Relaxed crystal structures

ZrNCl (Pmmn), relaxed in vdW-DF3-opt2:
{"group": "Pmmn", "origin": 2, "cell": {"a": 3.531, "b": 4.129, "c": 8.056}, "sites": [["Zr", "2a", 0.25, 0.25, 0.111], ["N", "2b", 0.25, 0.75, 0.04], ["Cl", "2b", 0.25, 0.75, 0.6505]]}

ZrNI (Pmmn), relaxed in vdW-DF3-opt2:
{"group": "Pmmn", "origin": 2, "cell": {"a": 3.741, "b": 4.109, "c": 9.396}, "sites": [["Zr", "2a", 0.25, 0.25, 0.0905], ["N", "2b", 0.25, 0.75, 0.0257], ["I", "2b", 0.25, 0.75, 0.6646]]}

ThNI (P4/nmm), relaxed in vdW-DF3-opt2:
{"group": "P4/nmm", "origin": 2, "cell": {"a": 4.104, "c": 9.153}, "sites": [["Th", "2c", 0.25, 0.25, 0.1246], ["N", "2a", 0.75, 0.25, 0], ["I", "2c", 0.25, 0.25, 0.662]]}

ThNF (R-3m), relaxed in vdW-DF3-opt2:
{"group": "R-3m", "cell": {"a": 3.999, "c": 20.285}, "sites": [["Th", "6c", 0, 0, 0.2389], ["N", "6c", 0, 0, 0.1223], ["F", "6c", 0, 0, 0.3681]]}

Th3O2N2F2 (P-3m1), relaxed in vdW-DF3-opt2:
{"group": "P-3m1", "cell": {"a": 4.008, "c": 10.094}, "sites": [["Th", "1a", 0, 0, 0], ["Th", "2d", "1/3", "2/3", 0.308], ["N", "2d", "1/3", "2/3", 0.095], ["O", "2c", 0, 0, 0.2726], ["F", "2d", "1/3", "2/3", 0.5782]]}

ZrNF (R-3m), relaxed in vdW-DF3-opt2:
{"group": "R-3m", "cell": {"a": 3.648, "c": 18.387}, "sites": [["Zr", "6c", 0, 0, 0.2361], ["N", "6c", 0, 0, 0.12], ["F", "6c", 0, 0, 0.3676]]}

Th3N2S2F2 (I-4m2), relaxed in vdW-DF3-opt2:
{"group": "I-4m2", "cell": {"a": 3.983, "c": 19.373}, "sites": [["Th", "2a", 0, 0, 0], ["Th", "4e", 0, 0, 0.3534], ["S", "4e", 0, 0, 0.2012], ["N", "4f", 0, 0.5, 0.0709], ["F", "4f", 0, 0.5, 0.923]]}

Th3N2S2F2 (I4mm), relaxed in vdW-DF3-opt2:
{"group": "I4mm", "cell": {"a": 4.035, "c": 19.602}, "sites": [["Th", "2a", 0, 0, 0], ["Th", "2a", 0, 0, 0.6206], ["Th", "2a", 0, 0, 0.3228], ["S", "2a", 0, 0, 0.187], ["S", "2a", 0, 0, 0.7829], ["N", "4b", 0, 0.5, 0.0554], ["F", "4b", 0, 0.5, 0.9004]]}

Zr3O2N2F2 (P-3m1), relaxed in r2SCAN:
{"group": "P-3m1", "cell": {"a": 3.598, "c": 9.253}, "sites": [["Zr", "1a", 0, 0, 0], ["Zr", "2d", "1/3", "2/3", 0.3588], ["O", "2d", "1/3", "2/3", 0.0858], ["F", "2c", 0, 0, 0.2377], ["N", "2d", "1/3", "2/3", 0.5937]]}

Th3N2Te2F2 (P-3m1), relaxed in r2SCAN:
{"group": "P-3m1", "cell": {"a": 4.201, "c": 13.416}, "sites": [["Th", "1a", 0, 0, 0], ["Th", "2d", "1/3", "2/3", 0.3943], ["N", "2d", "1/3", "2/3", 0.5664], ["Te", "2c", 0, 0, 0.2226], ["F", "2d", "1/3", "2/3", -0.0046]]}

ThTa2O4N2 (C2/m), relaxed in vdW-DF3-opt2:
{"group": "C2/m", "cell": {"a": 10.289, "b": 3.94, "c": 7.117, "beta": 121}, "sites": [["Th", "2a", 0, 0, 0], ["Ta", "4i", 0.8155, 0, 0.3922], ["O", "4i", 0.9729, 0, 0.311], ["O", "4i", 0.6486, 0, 0.0864], ["N", "4i", 0.261, 0, 0.3833]]}
